Relaxed surfaces of Sr3ZnAs2O9 (P-3m1)

Miller indices refer to the conventional cell with roughly a = 5.4 Å, c = 6.7 Å. A slab's termination, or an adsorbate's site, needn't be the most stable one. Unless it was free, the lattice is the bulk crystal's, which may come from another functional.

A (01-12) slab (8 As, 36 O, 12 Sr and 4 Zn atoms), relaxed in r2SCAN with the first 22 atoms held:
60
Lattice="5.4432 0 0 0 11.5653 0 0 0 26.3212" pbc="T T F"
O 1.295 3.282 11.277
O 4.148 3.282 11.277
Zn 2.722 1.903 11.795
Sr 0 7.685 11.795
O 2.722 7.685 11.795
O 1.295 0.524 12.314
O 4.148 0.524 12.314
O 0 5.11 12.576
Sr 2.722 5.116 12.699
As 0 10.933 12.651
O 1.361 9.607 13.161
O 4.082 9.607 13.161
Sr 0 2.533 13.622
O 2.722 2.538 13.745
As 2.722 8.281 13.671
O 1.426 7.124 14.007
O 4.017 7.124 14.007
Zn 0 5.746 14.526
O 0 11.528 14.526
Sr 2.722 11.528 14.526
O 1.426 4.367 15.045
O 4.017 4.367 15.045
O 2.972 1.742 7.268
O 2.876 6.243 7.827
Sr 5.391 6.204 8.166
As 2.686 0.492 8.305
O 1.164 11.313 8.291
O 3.889 10.905 8.608
O 1.285 8.271 8.931
Zn 0.019 9.779 8.958
O 0.142 3.848 9.107
Sr 2.74 3.796 9.056
As 2.601 7.191 9.239
O 3.991 8.162 9.391
O 2.658 1.297 9.849
Sr 5.435 1.295 10.059
O 1.772 5.988 10.132
O 4.47 5.743 10.341
As 5.395 4.382 10.877
Sr 2.765 10.119 10.997
O 0.034 10.222 10.972
O 2.756 8.992 15.349
Sr 0.043 9.095 15.325
As 2.673 3.266 15.445
O 1.748 1.905 15.98
O 4.493 1.66 16.189
Sr 2.714 6.353 16.262
O 5.38 6.351 16.473
O 1.269 11.051 16.93
As 5.323 0.457 17.083
O 2.863 3.8 17.214
Sr 0.018 3.852 17.266
Zn 2.74 9.435 17.363
O 4.006 10.942 17.39
O 1.167 8.308 17.713
As 5.408 7.156 18.017
O 3.885 7.9 18.03
Sr 2.669 1.445 18.156
O 0.155 1.405 18.494
O 0.251 5.906 19.053

A (01-12) slab (8 As, 36 O, 12 Sr and 4 Zn atoms), relaxed in r2SCAN with the first 25 atoms held:
60
Lattice="5.4432 0 0 0 11.5653 0 0 0 25.8598" pbc="T T F"
As 0 4.438 10.94
Sr 2.722 10.255 10.892
O 0 10.261 11.015
O 1.295 3.282 11.277
O 4.148 3.282 11.277
Zn 2.722 1.903 11.795
Sr 0 7.685 11.795
O 2.722 7.685 11.795
O 1.295 0.524 12.314
O 4.148 0.524 12.314
O 0 5.11 12.576
Sr 2.722 5.116 12.699
As 0 10.933 12.651
O 1.361 9.607 13.161
O 4.082 9.607 13.161
Sr 0 2.533 13.622
O 2.722 2.538 13.745
As 2.722 8.281 13.671
O 1.426 7.124 14.007
O 4.017 7.124 14.007
Zn 0 5.746 14.526
O 0 11.528 14.526
Sr 2.722 11.528 14.526
O 1.426 4.367 15.045
O 4.017 4.367 15.045
O 1.938 1.815 7.324
O 3.505 1.815 7.324
As 2.722 0.491 8.328
O 2.722 6.253 8.259
Sr 0 6.39 8.383
O 1.37 11.048 8.525
O 4.074 11.048 8.525
Sr 2.722 3.873 9.121
Zn 0 9.659 9.102
O 0 4.027 9.18
O 1.382 8.226 9.52
O 4.062 8.226 9.52
O 2.722 1.324 9.839
As 2.722 7.077 9.816
Sr 0 1.336 10.019
O 1.398 5.825 10.479
O 4.045 5.825 10.479
O 2.722 8.977 15.278
As 2.722 3.213 15.405
Sr 0 9.065 15.434
O 1.327 1.837 15.849
O 4.116 1.837 15.849
Sr 2.722 6.395 16.277
As 0 0.57 16.517
O 0 6.141 16.772
O 1.342 11.011 16.804
O 4.101 11.011 16.804
Sr 0 3.704 17.072
O 2.722 3.626 17.176
Zn 2.722 9.539 17.217
O 1.351 8.191 17.604
O 4.092 8.191 17.604
Sr 2.722 1.244 17.933
O 0 1.393 18.08
As 0 7.262 18.188

A (10-10) slab (12 As, 54 O, 18 Sr and 6 Zn atoms), relaxed in r2SCAN with the first 36 atoms held:
90
Lattice="6.6986 0 0 0 10.8863 0 0 0 29.5418" pbc="T T F"
O 0 0 12.414
Sr 0 2.722 12.414
Zn 3.349 2.722 12.414
O 0 5.443 12.414
Sr 0 8.165 12.414
Zn 3.349 8.165 12.414
O 4.571 1.295 13.237
O 4.571 4.148 13.237
O 4.571 6.738 13.237
O 4.571 9.591 13.237
Sr 2.225 0 13.985
As 5.515 0 13.985
Sr 2.225 5.443 13.985
As 5.515 5.443 13.985
O 2.128 2.722 14.061
O 2.128 8.165 14.061
O 0 1.361 14.771
O 0 4.082 14.771
O 0 6.804 14.771
O 0 9.526 14.771
O 4.571 0 15.481
O 4.571 5.443 15.481
As 1.184 2.722 15.557
Sr 4.473 2.722 15.557
As 1.184 8.165 15.557
Sr 4.473 8.165 15.557
O 2.128 1.426 16.304
O 2.128 4.017 16.304
O 2.128 6.87 16.304
O 2.128 9.46 16.304
Sr 0 0 17.128
Zn 3.349 0 17.128
O 0 2.722 17.128
Sr 0 5.443 17.128
Zn 3.349 5.443 17.128
O 0 8.165 17.128
O 4.103 1.78 6.843
O 6.669 3.082 7.262
O 4.012 9.113 7.437
Zn 4.028 0.058 7.611
O 6.581 8.017 7.737
As 5.253 2.458 7.924
Sr 6.412 5.408 7.925
O 4.312 6.593 8.252
As 5.035 8.109 8.382
O 4.404 3.678 8.731
O 5.626 1.12 8.887
Sr 1.993 2.898 8.91
Sr 1.969 7.922 9.069
O 2.752 0.297 9.156
O 1.978 5.384 9.193
O 4.66 8.535 9.999
O 0.499 9.918 10.011
O 0.056 4.014 10.245
O 6.67 6.64 10.193
As 1.775 10.857 10.525
Sr 4.406 5.489 10.666
As 1.104 5.384 10.753
Sr 4.931 10.764 10.804
O 1.906 1.547 11.211
O 2.221 6.849 11.432
O 2.34 4.226 11.578
O 2.643 9.874 11.596
O 4.056 7.149 17.949
O 4.357 1.505 17.964
O 4.476 4.125 18.11
O 4.792 9.711 18.329
Sr 1.768 8.042 18.736
As 5.592 2.664 18.79
Sr 2.29 2.767 18.879
As 4.924 8.136 19.017
O 6.641 1.294 19.297
O 0.026 3.919 19.35
O 2.037 5.811 19.542
O 6.201 7.198 19.533
O 4.718 2.663 20.349
O 3.948 8.463 20.386
Sr 4.727 5.202 20.472
Sr 4.703 0.177 20.631
O 1.073 9.289 20.65
O 2.292 0.96 20.814
As 1.661 5.388 21.159
O 2.383 3.871 21.291
Sr 0.283 2.687 21.618
As 1.443 10.625 21.617
O 0.115 5.297 21.804
Zn 2.669 8.224 21.928
O 2.684 6.393 22.102
O 0.025 0.359 22.279
O 2.592 9.945 22.7

A (11-20) slab (8 As, 36 O, 12 Sr and 4 Zn atoms), relaxed in r2SCAN with the first 24 atoms held:
60
Lattice="6.6986 0 0 0 9.4278 0 0 0 26.2863" pbc="T T F"
O 0 0 11.782
Sr 2.225 1.571 11.782
As 5.515 1.571 11.782
O 4.571 3.067 11.782
Sr 0 4.714 11.782
Zn 3.349 4.714 11.782
O 2.128 6.361 11.782
As 1.184 7.857 11.782
Sr 4.473 7.857 11.782
O 4.571 0.824 13.077
O 0 2.357 13.143
O 0 7.071 13.143
O 2.128 8.604 13.077
O 2.128 3.89 13.209
O 4.571 5.537 13.209
Sr 0 0 14.504
Zn 3.349 0 14.504
O 2.128 1.647 14.504
As 1.184 3.143 14.504
Sr 4.473 3.143 14.504
O 0 4.714 14.504
Sr 2.225 6.285 14.504
As 5.515 6.285 14.504
O 4.571 7.781 14.504
O 3.503 3.027 7.492
O 3.196 6.418 7.475
O 0.74 3.568 7.909
O 5.962 5.879 7.898
As 2.149 2.855 8.428
As 4.549 6.586 8.414
O 1.954 1.163 8.591
O 4.743 8.278 8.582
Sr 5.232 3.549 8.927
Sr 1.471 5.895 8.92
Zn 3.348 0.004 9.134
Sr 6.698 0.002 9.327
O 2.415 3.612 9.979
O 4.275 5.825 9.961
O 4.524 0.793 10.492
O 2.172 8.632 10.488
O 6.652 2.254 10.564
O 0.046 7.173 10.566
O 0.046 2.459 15.721
O 6.652 6.967 15.722
O 2.172 3.918 15.798
O 4.524 5.507 15.795
O 4.275 1.111 16.325
O 2.415 8.326 16.307
Sr 6.698 4.716 16.959
Zn 3.348 4.718 17.153
Sr 1.471 1.181 17.366
Sr 5.232 8.263 17.359
O 4.743 3.565 17.705
O 1.954 5.877 17.696
As 4.549 1.872 17.873
As 2.149 7.569 17.858
O 5.962 1.165 18.388
O 0.74 8.282 18.377
O 3.196 1.704 18.812
O 3.503 7.741 18.795

A (11-21) slab (10 As, 45 O, 15 Sr and 5 Zn atoms), relaxed in r2SCAN with the first 27 atoms held:
75
Lattice="8.6313 0 0 3.4823 7.8976 0 0 0 28.805" pbc="T T F"
Sr 8.67 3.777 12.304
O 6.213 7.712 12.341
O 6.033 2.95 12.621
O 3.417 6.872 12.743
As 7.762 6.936 12.696
Sr 3.482 2.27 13.142
O 9.539 6.219 13.142
O 7.03 5.566 13.541
As 2.685 5.502 13.587
O 0.932 1.59 13.663
O 4.234 4.727 13.943
Sr 6.926 0.764 13.979
O 4.341 0.016 14.403
O 1.766 3.965 14.403
Zn 6.082 3.965 14.403
Sr 5.238 7.166 14.826
O 7.929 3.203 14.862
O 11.232 6.34 15.143
As 9.479 2.428 15.218
O 5.134 2.364 15.264
O 2.624 1.711 15.663
Sr 8.681 5.66 15.663
As 4.401 0.994 16.109
O 8.746 1.058 16.062
O 6.13 4.98 16.184
O 5.95 0.218 16.464
Sr 3.493 4.153 16.501
O 3.968 7.333 7.315
O 6.762 7.403 7.999
O 2.524 2.456 8.146
Sr 4.85 3.034 8.229
As 5.203 6.852 8.297
O 9.051 4.179 8.537
O 5.629 5.204 8.602
Sr 8.429 1.479 8.845
As 1.894 3.611 9.214
Zn 7.516 5.1 9.319
O 2.955 4.884 9.39
O 6.035 1.057 9.464
O 4.663 7.424 9.889
Sr 3.526 0.61 10.081
O 7.009 3.377 10.135
O 1.446 2.572 10.517
O 4.507 2.736 10.641
Sr 10.379 6.737 10.764
As 6.15 2.111 10.998
O 7.879 6.077 11.009
O 7.693 1.225 11.42
Sr 4.953 5.109 11.421
Zn 0.855 0.511 11.96
O 5.175 0.462 12.004
O 2.522 4.622 12.062
O 9.633 3.305 16.761
O 7.04 7.271 16.858
Zn 11.215 7.393 16.914
O 4.453 6.766 17.24
Sr 7.136 2.862 17.316
O 4.236 1.759 17.744
As 5.882 5.986 17.722
O 10.824 5.686 17.963
Sr 1.674 1.29 18.076
O 8.347 4.986 18.301
O 5.218 4.539 18.545
O 7.604 0.427 18.824
As 9.88 4.7 19.024
Sr 8.535 7.453 19.053
O 2.424 3.407 19.245
O 6.117 6.871 19.222
Zn 4.474 2.954 19.303
O 8.324 2.783 19.685
Sr 3.622 6.422 20.08
As 7.451 1.476 20.221
O 5.735 1.789 20.266
O 9.913 5.633 20.424
O 8.031 0.519 21.439
